Relaxed surfaces of Mo3W3Te8 (R3)

Miller indices refer to the conventional cell with roughly a = 10.4 Å, c = 12.0 Å. A slab's termination, or an adsorbate's site, needn't be the most stable one. Unless it was free, the lattice is the bulk crystal's, which may come from another functional.

A (10-11) slab (6 Mo, 16 Te and 6 W atoms), relaxed in RPBE with the first 14 atoms held:
28
Lattice="7.302 0 0 -0.2938 7.2961 0 0 0 27.6103" pbc="T T F"
Te 4.859 2.523 6.114
Te 1.174 1.304 6.792
Mo 2.549 3.622 7.134
Te 3.863 6.065 7.181
Te 0.253 4.933 7.985
Mo 3.505 1.398 8.313
W 4.893 3.774 8.582
Mo 1.262 2.579 9.249
W 2.617 4.967 9.504
Te 5.894 1.442 9.74
Te 2.278 0.325 10.622
W 3.603 2.767 10.713
Te 4.965 5.169 10.975
Te 1.204 3.903 11.701
Te 4.684 2.123 13.392
Te 0.922 0.857 14.131
Mo 2.278 3.261 14.328
Te 3.595 5.721 14.477
Te -0.037 4.586 15.335
Mo 3.259 1.06 15.573
W 4.597 3.459 15.825
Mo 0.97 2.259 16.485
W 2.355 4.633 16.754
Te 5.619 1.115 17.119
W 3.312 2.415 17.922
Te 1.71 7.268 17.909
Te 4.687 4.739 18.308
Te 1.03 3.509 18.985

A (10-11) slab with H added as an adsorbate (1 H, 6 Mo, 16 Te and 6 W atoms), relaxed in RPBE with the first 14 atoms held:
29
Lattice="7.302 0 0 -0.2938 7.2961 0 0 0 27.6103" pbc="T T F"
Te 1.007 3.546 6.083
Te 4.668 4.774 6.779
Te 1.983 0.007 7.172
W 3.285 2.452 7.154
Te 5.586 1.147 7.98
W 2.324 4.668 8.318
Mo 0.939 2.295 8.584
W 4.563 3.497 9.26
Mo 3.216 1.094 9.511
Te -0.061 4.631 9.738
Te 3.558 5.748 10.621
Mo 2.229 3.306 10.723
Te 0.879 0.915 10.963
Te 4.63 2.172 11.701
Te 1.166 3.923 13.408
Te 4.95 5.189 14.102
W 3.57 2.81 14.349
Te 2.282 0.356 14.492
Te 5.865 1.492 15.325
W 2.592 5.009 15.588
Mo 1.244 2.606 15.874
W 4.83 3.859 16.521
Mo 3.484 1.451 16.798
Te 0.214 5.001 17.086
Te 3.833 6.097 17.933
Mo 2.472 3.712 17.955
Te 1.184 1.353 18.362
Te 4.911 2.505 18.921
H 3.4 3.35 19.624

A (10-11) slab with H added as an adsorbate (1 H, 6 Mo, 16 Te and 6 W atoms), relaxed in RPBE with the first 14 atoms held:
29
Lattice="7.302 0 0 -0.2938 7.2961 0 0 0 27.6103" pbc="T T F"
Te 4.859 2.523 6.114
Te 1.174 1.304 6.792
Mo 2.549 3.622 7.134
Te 3.863 6.065 7.181
Te 0.253 4.933 7.985
Mo 3.505 1.398 8.313
W 4.893 3.774 8.582
Mo 1.262 2.579 9.249
W 2.617 4.967 9.504
Te 5.894 1.442 9.74
Te 2.278 0.325 10.622
W 3.603 2.767 10.713
Te 4.965 5.169 10.975
Te 1.204 3.903 11.701
Te 4.718 2.131 13.366
Te 0.964 0.882 14.133
Mo 2.316 3.268 14.337
Te 3.634 5.704 14.451
Te 0.044 4.586 15.394
Mo 3.323 1.052 15.559
W 4.664 3.45 15.808
Mo 1.056 2.206 16.53
W 2.45 4.609 16.763
Te 5.7 1.011 17.025
W 3.463 2.357 17.887
Te 1.801 7.269 17.925
H 0.08 2.578 18.169
Te 4.784 4.718 18.314
Te 1.312 3.577 19.1

A (10-11) slab with H added as an adsorbate (1 H, 6 Mo, 16 Te and 6 W atoms), relaxed in RPBE with the first 14 atoms held:
29
Lattice="7.302 0 0 -0.2938 7.2961 0 0 0 27.6103" pbc="T T F"
Te 4.859 2.523 6.114
Te 1.174 1.304 6.792
Mo 2.549 3.622 7.134
Te 3.863 6.065 7.181
Te 0.253 4.933 7.985
Mo 3.505 1.398 8.313
W 4.893 3.774 8.582
Mo 1.262 2.579 9.249
W 2.617 4.967 9.504
Te 5.894 1.442 9.74
Te 2.278 0.325 10.622
W 3.603 2.767 10.713
Te 4.965 5.169 10.975
Te 1.204 3.903 11.701
Te 4.649 2.166 13.414
Te 0.867 0.926 14.116
Mo 2.245 3.282 14.337
Te 3.53 5.735 14.497
Te -0.042 4.602 15.324
Mo 3.218 1.072 15.591
W 4.566 3.488 15.871
Mo 0.976 2.23 16.532
W 2.334 4.632 16.803
Te 5.604 1.089 17.096
W 3.353 2.379 17.944
Te 1.698 7.284 17.943
Te 4.658 4.738 18.376
Te 0.922 3.579 18.927
H 2.515 2.718 19.618

A (10-11) slab with Cl added as an adsorbate (1 Cl, 6 Mo, 16 Te and 6 W atoms), relaxed in RPBE with the first 14 atoms held:
29
Lattice="7.302 0 0 -0.2938 7.2961 0 0 0 27.6103" pbc="T T F"
Te 4.859 2.523 6.114
Te 1.174 1.304 6.792
Mo 2.549 3.622 7.134
Te 3.863 6.065 7.181
Te 0.253 4.933 7.985
Mo 3.505 1.398 8.313
W 4.893 3.774 8.582
Mo 1.262 2.579 9.249
W 2.617 4.967 9.504
Te 5.894 1.442 9.74
Te 2.278 0.325 10.622
W 3.603 2.767 10.713
Te 4.965 5.169 10.975
Te 1.204 3.903 11.701
Te 4.558 2.181 13.435
Te 0.804 0.951 14.134
Mo 2.16 3.34 14.399
Te 3.482 5.79 14.497
Te -0.132 4.69 15.316
Mo 3.097 1.105 15.633
W 4.497 3.512 15.861
Mo 0.873 2.331 16.531
W 2.224 4.737 16.825
Te 5.499 1.178 17.092
Te 1.937 0.063 17.949
W 3.211 2.582 18.073
Te 4.659 4.979 18.155
Te 0.77 3.653 18.929
Cl 3.867 2.346 20.365

A (10-11) slab with Cl added as an adsorbate (1 Cl, 6 Mo, 16 Te and 6 W atoms), relaxed in RPBE with the first 14 atoms held:
29
Lattice="7.302 0 0 -0.2938 7.2961 0 0 0 27.6103" pbc="T T F"
Te 1.007 3.546 6.083
Te 4.668 4.774 6.779
Te 1.983 0.007 7.172
W 3.285 2.452 7.154
Te 5.586 1.147 7.98
W 2.324 4.668 8.318
Mo 0.939 2.295 8.584
W 4.563 3.497 9.26
Mo 3.216 1.094 9.511
Te -0.061 4.631 9.738
Te 3.558 5.748 10.621
Mo 2.229 3.306 10.723
Te 0.879 0.915 10.963
Te 4.63 2.172 11.701
Te 1.297 3.879 13.453
Te 5.068 5.113 14.148
W 3.693 2.708 14.419
Te 2.363 0.252 14.5
Te 5.994 1.352 15.292
W 2.754 4.924 15.652
Mo 1.355 2.53 15.868
W 5 3.697 16.537
Mo 3.628 1.284 16.813
Te 0.376 4.847 17.163
Te 3.942 5.987 17.937
Mo 2.681 3.449 18.111
Te 1.216 1.113 18.181
Te 5.134 2.342 18.894
Cl 2.195 3.729 20.437
